Relaxed structures: Fd-3m ZnGa2O4(100) on Fdd2 Sr3P4(110)

2 cells of ZnGa2O4(100) on 1 of Sr3P4(110), with [011] along [001]; the film is strained by −0.8% and −4.5% in the plane and +3.3% along its normal. The learned potential PET-MAD placed the film on the substrate, for up to three pairs of terminations. DFT then relaxed up to 6 Å on each side of the interface, with the rest of the substrate held and the rest of the film rigid, and the same atoms of each slab alone.

The interface (36 Ga, 72 O, 32 P, 24 Sr and 18 Zn atoms), relaxed in r2SCAN+rVV10:
182
Lattice="5.837 0 0 0 11.2349 0 0 0 56" pbc="T T F"
P 1.218 2.711 7.098
Sr 0.048 0.093 7.876
Sr 1.423 5.525 7.911
P 1.481 8.572 8.65
P 2.832 10.353 8.684
P 5.675 3.039 8.77
Sr 2.848 2.288 9.599
Sr 4.361 8.088 9.857
P 2.929 5.511 10.462
P 1.447 7.202 10.503
P 5.812 1.627 10.607
Sr 0.012 4.585 11.496
Sr 1.481 10.211 11.51
P 1.431 1.933 12.283
P 4.322 9.467 12.564
Sr 4.386 1.211 13.277
Sr 2.927 6.787 13.328
P 4.368 4.193 14.281
P 5.782 5.913 14.261
P 2.909 9.78 14.256
Sr 1.438 3.446 15.157
Sr 5.815 9.064 15.157
P 4.368 2.7 16.034
P 5.782 0.98 16.054
P 2.909 8.348 16.059
Sr 2.927 0.106 16.987
Sr 4.386 5.682 17.038
P 4.322 8.661 17.751
P 1.404 4.935 18.075
Sr 0.008 2.255 18.839
Sr 1.467 7.914 18.789
P 2.863 1.381 19.773
P 5.828 5.248 19.767
P 1.45 10.896 19.792
Sr 2.897 4.532 20.669
Sr 4.356 10.149 20.669
P 1.45 9.403 21.546
P 5.828 3.816 21.571
P 2.863 7.682 21.566
Sr 1.467 1.15 22.549
Sr 0.008 6.809 22.499
P 1.393 4.143 23.3
P 4.394 0.47 23.627
Sr 4.341 3.459 24.313
Sr 2.891 9.004 24.25
P 2.88 0.733 25.229
P 4.322 6.406 25.201
P 5.687 8.179 25.213
Sr 1.3 5.862 26.316
Sr 5.608 0.033 26.579
P 2.616 10.354 26.8
P 4.048 5.101 27.066
P 5.527 3.604 27.747
Sr 2.616 2.238 27.825
Sr 4.54 7.973 27.979
O 0.733 6.571 28.849
P 3.589 10.726 28.796
O 0.666 1.063 28.875
O 0.359 9.29 29.09
O 2.57 3.858 29.441
Ga 1.019 4.867 29.41
Ga 1.388 10.706 29.434
Zn 0.086 2.183 30.262
Zn 0.457 7.847 30.336
Ga 3.059 3.8 31.228
O 4.369 5.192 31.286
O 1.638 5.284 31.319
O 1.795 10.768 31.361
O 4.421 2.387 31.473
O 4.55 7.949 31.491
Ga 3.287 9.432 31.472
O 4.453 10.871 31.464
Ga 3.115 0.94 31.584
O 1.72 2.323 31.563
Ga 3.136 6.51 31.624
O 1.941 8.014 31.565
Zn 0.069 5.23 32.471
Zn 0.21 10.856 32.513
O 3.102 3.72 33.408
O 3.111 1.128 33.515
O 3.16 6.719 33.534
O 3.182 9.316 33.478
Ga 1.641 2.449 33.555
Ga 4.561 2.45 33.578
Ga 1.707 8.044 33.609
Ga 4.635 8.027 33.593
O 0.188 1.135 33.728
O 0.178 3.741 33.715
O 0.238 6.733 33.717
O 0.249 9.335 33.72
Zn 3.131 5.158 34.703
Zn 3.139 10.836 34.704
O 1.569 2.426 35.597
O 4.7 2.426 35.598
O 1.569 8.043 35.597
O 4.7 8.043 35.598
Ga 0.216 1.022 35.734
Ga 0.216 3.831 35.731
Ga 0.216 6.64 35.734
Ga 0.216 9.448 35.731
O 1.57 5.235 35.867
O 4.699 5.235 35.866
O 1.57 10.852 35.867
O 4.699 10.852 35.866
Zn 3.135 2.426 36.774
Zn 3.135 8.043 36.774
O 0.216 0.923 37.753
O 0.216 3.928 37.752
O 0.216 6.541 37.753
O 0.216 9.546 37.752
Ga 1.675 5.234 37.881
Ga 4.594 5.234 37.88
Ga 1.675 10.851 37.881
Ga 4.594 10.851 37.88
O 3.135 0.923 38.01
O 3.135 3.929 38.009
O 3.135 6.541 38.01
O 3.135 9.546 38.009
Zn 0.216 2.426 38.987
Zn 0.216 8.044 38.987
O 1.781 5.235 39.895
O 4.488 5.235 39.894
O 1.781 10.852 39.895
O 4.488 10.852 39.894
Ga 3.134 1.022 40.028
Ga 3.135 3.831 40.031
Ga 3.134 6.64 40.028
Ga 3.135 9.448 40.031
O 1.781 2.426 40.163
O 4.488 2.426 40.163
O 1.781 8.044 40.163
O 4.488 8.044 40.163
Zn 0.216 5.235 41.071
Zn 0.216 10.852 41.071
O 3.135 1.12 42.049
O 3.135 3.732 42.05
O 3.135 6.737 42.049
O 3.135 9.35 42.05
Ga 1.675 2.425 42.177
Ga 4.594 2.425 42.177
Ga 1.675 8.043 42.177
Ga 4.594 8.043 42.177
O 0.216 1.12 42.306
O 0.216 3.732 42.307
O 0.216 6.737 42.306
O 0.216 9.35 42.307
Zn 3.193 5.235 43.268
Zn 3.193 10.852 43.268
O 1.587 2.442 44.194
O 4.714 2.432 44.196
O 4.714 8.049 44.196
O 1.587 8.059 44.194
Ga 0.252 1.004 44.306
Ga 0.203 3.818 44.343
Ga 0.252 6.622 44.306
Ga 0.203 9.435 44.343
O 1.598 5.172 44.396
O 1.598 10.79 44.396
O 4.728 5.226 44.477
O 4.728 10.844 44.477
Zn 3.146 2.564 45.346
Zn 3.146 8.181 45.346
O 0.339 0.888 46.258
Ga 1.765 5.149 46.32
O 0.339 6.505 46.258
Ga 1.765 10.766 46.32
O 3.044 0.953 46.505
O 0.242 3.941 46.49
O 3.044 6.57 46.505
O 0.242 9.558 46.49
Ga 4.636 5.342 46.558
Ga 4.636 10.959 46.558
O 3.236 4.011 46.663
O 3.236 9.629 46.663
Zn 0.336 2.285 47.72
Zn 0.336 7.903 47.72
Ga 3.225 1.739 48.28
Ga 3.225 7.356 48.28
O 4.833 1.014 48.436
O 4.833 6.631 48.436
O 1.805 2.462 48.892
O 1.805 8.08 48.892

The strained slab of Fd-3m ZnGa2O4(100) alone (36 Ga, 72 O and 18 Zn atoms), relaxed in r2SCAN+rVV10:
126
Lattice="5.837 0 0 0 11.2349 0 0 0 33.6" pbc="T T F"
O 0.474 3.977 6.832
O 5.51 1.219 6.892
O 5.547 9.165 6.853
Ga 5.443 10.816 7.33
Ga 1.292 5.347 7.382
O 2.105 6.911 7.381
Zn 0.199 2.567 8.067
Zn 0.574 8.149 8.082
O 4.348 5.286 9.13
O 1.908 10.875 9.119
O 4.526 10.886 9.136
Ga 3.084 6.714 9.151
O 1.732 5.197 9.282
Ga 3.156 1.039 9.393
O 1.829 2.458 9.392
O 4.465 2.477 9.448
O 4.453 8.075 9.396
Ga 3.144 3.917 9.521
Ga 3.194 9.529 9.497
O 1.785 8.168 9.566
Zn 0.055 5.247 10.334
Zn 0.336 10.837 10.336
O 3.13 6.753 11.341
O 3.135 1.125 11.354
O 3.127 3.726 11.431
Ga 4.604 8.014 11.434
O 3.175 9.375 11.414
Ga 1.656 2.434 11.463
Ga 4.605 2.418 11.479
Ga 1.685 8.03 11.499
O 0.226 1.109 11.584
O 0.201 3.738 11.592
O 0.208 6.723 11.602
O 0.22 9.358 11.604
Zn 3.126 5.295 12.593
Zn 3.134 10.874 12.617
O 1.564 2.425 13.483
O 4.694 2.425 13.483
O 1.564 8.043 13.483
O 4.694 8.042 13.483
Ga 0.211 1.021 13.62
Ga 0.211 3.83 13.617
Ga 0.211 6.639 13.62
Ga 0.211 9.447 13.617
O 1.564 5.234 13.752
O 4.694 5.234 13.752
O 1.564 10.851 13.752
O 4.694 10.851 13.752
Zn 3.129 2.425 14.66
Zn 3.129 8.043 14.66
O 0.211 0.922 15.639
O 0.211 3.928 15.637
O 0.211 6.54 15.639
O 0.211 9.545 15.637
Ga 1.67 5.233 15.766
Ga 4.589 5.233 15.766
Ga 1.67 10.851 15.766
Ga 4.589 10.851 15.766
O 3.129 0.922 15.896
O 3.13 3.928 15.895
O 3.129 6.54 15.896
O 3.13 9.545 15.895
Zn 0.211 2.426 16.873
Zn 0.211 8.043 16.873
O 1.776 5.234 17.78
O 4.483 5.234 17.78
O 1.776 10.851 17.78
O 4.483 10.851 17.78
Ga 3.129 1.021 17.913
Ga 3.13 3.83 17.917
Ga 3.129 6.639 17.913
Ga 3.13 9.447 17.917
O 1.776 2.425 18.049
O 4.483 2.425 18.049
O 1.776 8.043 18.049
O 4.483 8.043 18.049
Zn 0.211 5.234 18.957
Zn 0.211 10.851 18.957
O 3.129 1.119 19.934
O 3.129 3.731 19.935
O 3.129 6.736 19.934
O 3.129 9.349 19.935
Ga 1.67 2.425 20.063
Ga 4.589 2.424 20.063
Ga 1.67 8.042 20.063
Ga 4.589 8.042 20.063
O 0.211 1.119 20.192
O 0.211 3.731 20.193
O 0.211 6.736 20.192
O 0.211 9.349 20.193
Zn 3.188 5.234 21.154
Zn 3.188 10.851 21.154
O 1.582 2.441 22.079
O 4.709 2.431 22.081
O 4.709 8.048 22.081
O 1.582 8.059 22.079
Ga 0.247 1.003 22.191
Ga 0.198 3.817 22.229
Ga 0.247 6.621 22.191
Ga 0.198 9.435 22.229
O 1.593 5.171 22.282
O 1.593 10.789 22.282
O 4.723 5.225 22.363
O 4.723 10.843 22.363
Zn 3.14 2.563 23.232
Zn 3.14 8.181 23.232
O 0.334 0.887 24.144
O 0.334 6.504 24.144
Ga 1.76 5.148 24.205
Ga 1.76 10.765 24.205
O 3.039 0.952 24.391
O 0.237 3.94 24.376
Ga 4.631 5.341 24.444
O 3.039 6.569 24.391
O 0.237 9.557 24.376
Ga 4.631 10.958 24.444
O 3.231 4.011 24.549
O 3.231 9.628 24.549
Zn 0.331 2.284 25.606
Zn 0.331 7.902 25.606
Ga 3.22 1.738 26.166
Ga 3.22 7.356 26.166
O 4.828 1.013 26.322
O 4.828 6.63 26.322
O 1.8 2.462 26.778
O 1.8 8.079 26.778

The interface (36 Ga, 72 O, 32 P, 24 Sr and 18 Zn atoms), relaxed in r2SCAN+rVV10:
182
Lattice="5.837 0 0 0 11.2349 0 0 0 56" pbc="T T F"
P 1.218 2.711 7.086
Sr 0.048 0.093 7.864
Sr 1.423 5.525 7.899
P 1.481 8.572 8.637
P 2.832 10.353 8.671
P 5.675 3.039 8.757
Sr 2.848 2.288 9.587
Sr 4.361 8.088 9.845
P 2.929 5.511 10.45
P 1.447 7.202 10.491
P 5.812 1.627 10.595
Sr 0.012 4.585 11.484
Sr 1.481 10.211 11.498
P 1.431 1.933 12.271
P 4.322 9.467 12.552
Sr 4.386 1.211 13.265
Sr 2.927 6.787 13.315
P 5.782 5.913 14.249
P 2.909 9.78 14.244
P 4.368 4.193 14.269
Sr 1.438 3.446 15.145
Sr 5.815 9.064 15.145
P 5.782 0.98 16.042
P 4.368 2.7 16.022
P 2.909 8.348 16.047
Sr 2.927 0.106 16.975
Sr 4.386 5.682 17.026
P 4.322 8.661 17.739
P 1.404 4.935 18.063
Sr 0.008 2.255 18.827
Sr 1.467 7.914 18.777
P 2.863 1.381 19.761
P 5.828 5.248 19.755
P 1.45 10.896 19.78
Sr 2.897 4.532 20.657
Sr 4.356 10.149 20.657
P 1.45 9.403 21.534
P 5.828 3.816 21.559
P 2.863 7.682 21.553
Sr 1.467 1.15 22.537
Sr 0.008 6.809 22.487
P 1.396 4.141 23.286
P 4.4 0.459 23.606
Sr 2.897 8.991 24.237
Sr 4.345 3.448 24.297
P 2.886 0.719 25.207
P 4.329 6.392 25.19
P 5.696 8.165 25.204
Sr 1.31 5.843 26.302
Sr 5.62 0.019 26.554
P 2.629 10.342 26.781
P 4.061 5.078 27.051
P 5.54 3.575 27.722
Sr 2.627 2.211 27.802
Sr 4.552 7.95 27.967
O 0.75 6.535 28.832
P 3.611 10.706 28.773
O 0.683 1.027 28.855
O 0.38 9.251 29.076
O 2.585 3.821 29.425
Ga 1.034 4.829 29.391
Ga 1.409 10.668 29.41
Zn 0.106 2.139 30.247
Zn 0.474 7.807 30.32
Ga 3.075 3.755 31.212
O 4.386 5.146 31.268
O 1.655 5.24 31.302
O 1.815 10.723 31.339
O 4.47 10.823 31.445
O 1.738 2.279 31.544
O 4.439 2.342 31.453
O 4.564 7.904 31.471
O 1.957 7.969 31.549
Ga 3.301 9.388 31.465
Ga 3.134 0.896 31.559
Ga 3.153 6.465 31.605
Zn 0.085 5.18 32.453
Zn 0.229 10.807 32.493
O 3.121 3.672 33.389
O 3.13 1.081 33.494
Ga 1.66 2.402 33.536
O 3.179 6.673 33.516
O 3.2 9.27 33.463
Ga 4.58 2.402 33.559
Ga 1.724 7.996 33.592
Ga 4.653 7.98 33.576
O 0.207 1.086 33.707
O 0.196 3.693 33.697
O 0.255 6.685 33.698
O 0.267 9.286 33.701
Zn 3.149 5.11 34.684
Zn 3.158 10.791 34.687
O 1.587 2.377 35.579
O 4.718 2.377 35.579
O 1.587 7.994 35.579
O 4.718 7.994 35.579
Ga 0.234 0.972 35.712
Ga 0.234 3.781 35.716
Ga 0.234 6.589 35.712
Ga 0.234 9.398 35.716
O 1.588 5.185 35.848
O 4.718 5.185 35.848
O 1.588 10.803 35.848
O 4.718 10.803 35.848
Zn 3.153 2.377 36.756
Zn 3.153 7.994 36.756
O 0.234 0.875 37.733
O 0.234 3.879 37.734
O 0.234 6.492 37.733
O 0.234 9.497 37.734
Ga 1.693 5.186 37.862
Ga 4.612 5.186 37.862
Ga 1.693 10.804 37.862
Ga 4.612 10.804 37.862
O 3.153 0.874 37.991
O 3.153 3.88 37.992
O 3.153 6.492 37.991
O 3.153 9.497 37.992
Zn 0.234 2.376 38.969
Zn 0.234 7.994 38.969
O 1.799 5.186 39.876
O 4.506 5.185 39.876
O 1.799 10.803 39.876
O 4.506 10.803 39.876
Ga 3.153 0.972 40.013
Ga 3.153 3.781 40.009
Ga 3.153 6.589 40.013
Ga 3.153 9.398 40.009
O 1.799 2.377 40.145
O 4.506 2.377 40.145
O 1.799 7.994 40.145
O 4.506 7.994 40.145
Zn 0.234 5.186 41.053
Zn 0.234 10.803 41.053
O 3.153 1.071 42.031
O 3.153 3.683 42.03
O 3.153 6.688 42.031
O 3.153 9.301 42.03
Ga 1.693 2.377 42.159
Ga 4.612 2.377 42.159
Ga 1.693 7.995 42.159
Ga 4.612 7.995 42.159
O 0.234 1.071 42.288
O 0.234 3.683 42.288
O 0.234 6.688 42.288
O 0.234 9.3 42.288
Zn 3.219 5.185 43.255
Zn 3.219 10.803 43.255
O 1.579 2.367 44.169
O 4.721 2.382 44.174
O 1.579 7.985 44.169
O 4.721 7.999 44.174
Ga 0.199 0.983 44.312
Ga 0.25 3.804 44.29
Ga 0.199 6.601 44.312
Ga 0.25 9.421 44.29
O 1.606 5.258 44.37
O 1.606 10.875 44.37
O 4.741 5.196 44.474
O 4.741 10.813 44.474
Zn 3.155 2.226 45.316
Zn 3.155 7.844 45.316
O 0.368 3.903 46.227
O 0.368 9.521 46.227
Ga 1.788 5.266 46.293
Ga 1.788 10.883 46.293
O 0.267 0.847 46.516
O 3.069 3.837 46.465
O 0.267 6.465 46.516
O 3.069 9.455 46.465
Ga 4.68 5.056 46.639
Ga 4.68 10.674 46.639
O 3.263 0.787 46.673
O 3.263 6.405 46.673
Zn 0.353 2.528 47.663
Zn 0.353 8.146 47.663
Ga 3.203 3.074 48.246
Ga 3.203 8.691 48.246
O 4.793 3.848 48.359
O 4.793 9.465 48.359
O 1.758 2.435 48.905
O 1.758 8.053 48.905

The strained slab of Fd-3m ZnGa2O4(100) alone (36 Ga, 72 O and 18 Zn atoms), relaxed in r2SCAN+rVV10:
126
Lattice="5.837 0 0 0 11.2349 0 0 0 33.6" pbc="T T F"
O 5.621 1.206 6.835
O 0.574 6.457 6.81
O 5.371 9.152 6.916
Ga 5.436 10.802 7.321
O 2.131 3.486 7.375
Ga 1.342 5.061 7.371
Zn 0.599 2.243 8.083
Zn 0.228 7.839 8.056
Ga 3.115 3.686 9.144
O 4.381 5.115 9.115
O 1.948 10.755 9.108
O 4.566 10.757 9.145
O 1.765 5.203 9.275
O 4.487 2.325 9.381
O 1.867 7.946 9.376
Ga 3.204 9.358 9.379
Ga 3.225 0.871 9.495
Ga 3.177 6.484 9.514
O 4.506 7.917 9.453
O 1.819 2.231 9.562
Zn 0.086 5.156 10.325
Zn 0.38 10.799 10.331
O 3.168 3.649 11.331
O 3.17 9.275 11.345
O 3.211 1.028 11.41
Ga 4.641 2.387 11.427
O 3.16 6.674 11.424
Ga 1.721 2.373 11.494
Ga 1.692 7.969 11.455
Ga 4.641 7.982 11.474
O 0.257 1.044 11.597
O 0.244 3.679 11.594
O 0.238 6.663 11.586
O 0.263 9.292 11.577
Zn 3.163 5.106 12.586
Zn 3.171 10.76 12.609
O 1.601 2.359 13.476
O 4.731 2.36 13.476
O 1.601 7.977 13.476
O 4.731 7.977 13.476
Ga 0.248 0.955 13.61
Ga 0.248 3.763 13.613
Ga 0.248 6.572 13.61
Ga 0.248 9.381 13.613
O 1.601 5.168 13.745
O 4.731 5.168 13.745
O 1.601 10.785 13.745
O 4.731 10.785 13.745
Zn 3.166 2.36 14.653
Zn 3.166 7.977 14.653
O 0.248 0.857 15.63
O 0.248 3.862 15.632
O 0.248 6.475 15.63
O 0.248 9.48 15.632
Ga 1.707 5.169 15.759
Ga 4.626 5.169 15.759
Ga 1.707 10.786 15.759
Ga 4.626 10.786 15.759
O 3.167 0.857 15.888
O 3.166 3.862 15.889
O 3.167 6.474 15.888
O 3.166 9.48 15.889
Zn 0.248 2.359 16.866
Zn 0.248 7.976 16.866
O 1.813 5.168 17.773
O 4.52 5.168 17.773
O 1.813 10.786 17.773
O 4.52 10.786 17.773
Ga 3.167 0.955 17.91
Ga 3.166 3.763 17.907
Ga 3.167 6.572 17.91
Ga 3.166 9.381 17.907
O 1.813 2.359 18.042
O 4.52 2.359 18.042
O 1.813 7.977 18.042
O 4.52 7.977 18.042
Zn 0.248 5.168 18.95
Zn 0.248 10.786 18.95
O 3.166 1.053 19.928
O 3.166 3.666 19.927
O 3.166 6.671 19.928
O 3.166 9.283 19.927
Ga 1.707 2.36 20.056
Ga 4.625 2.36 20.056
Ga 1.707 7.978 20.056
Ga 4.625 7.978 20.056
O 0.248 1.054 20.186
O 0.248 3.666 20.185
O 0.248 6.671 20.186
O 0.248 9.283 20.185
Zn 3.232 5.168 21.152
Zn 3.232 10.785 21.152
O 1.592 2.35 22.066
O 4.735 2.364 22.071
O 1.592 7.967 22.066
O 4.735 7.982 22.071
Ga 0.213 0.966 22.209
Ga 0.263 3.787 22.187
Ga 0.213 6.583 22.209
Ga 0.263 9.404 22.187
O 1.62 5.24 22.268
O 1.62 10.858 22.268
O 4.754 5.178 22.371
O 4.754 10.796 22.371
Zn 3.168 2.209 23.213
Zn 3.168 7.827 23.213
O 0.382 3.886 24.125
O 0.382 9.504 24.125
Ga 1.802 5.249 24.19
Ga 1.802 10.866 24.19
O 0.281 0.83 24.414
O 3.083 3.82 24.362
O 0.281 6.447 24.414
O 3.083 9.437 24.362
Ga 4.693 5.039 24.536
Ga 4.693 10.656 24.536
O 3.277 0.77 24.57
O 3.277 6.388 24.57
Zn 0.366 2.511 25.561
Zn 0.366 8.128 25.561
Ga 3.216 3.056 26.143
Ga 3.216 8.674 26.143
O 4.806 3.83 26.256
O 4.806 9.448 26.256
O 1.771 2.418 26.803
O 1.771 8.035 26.803
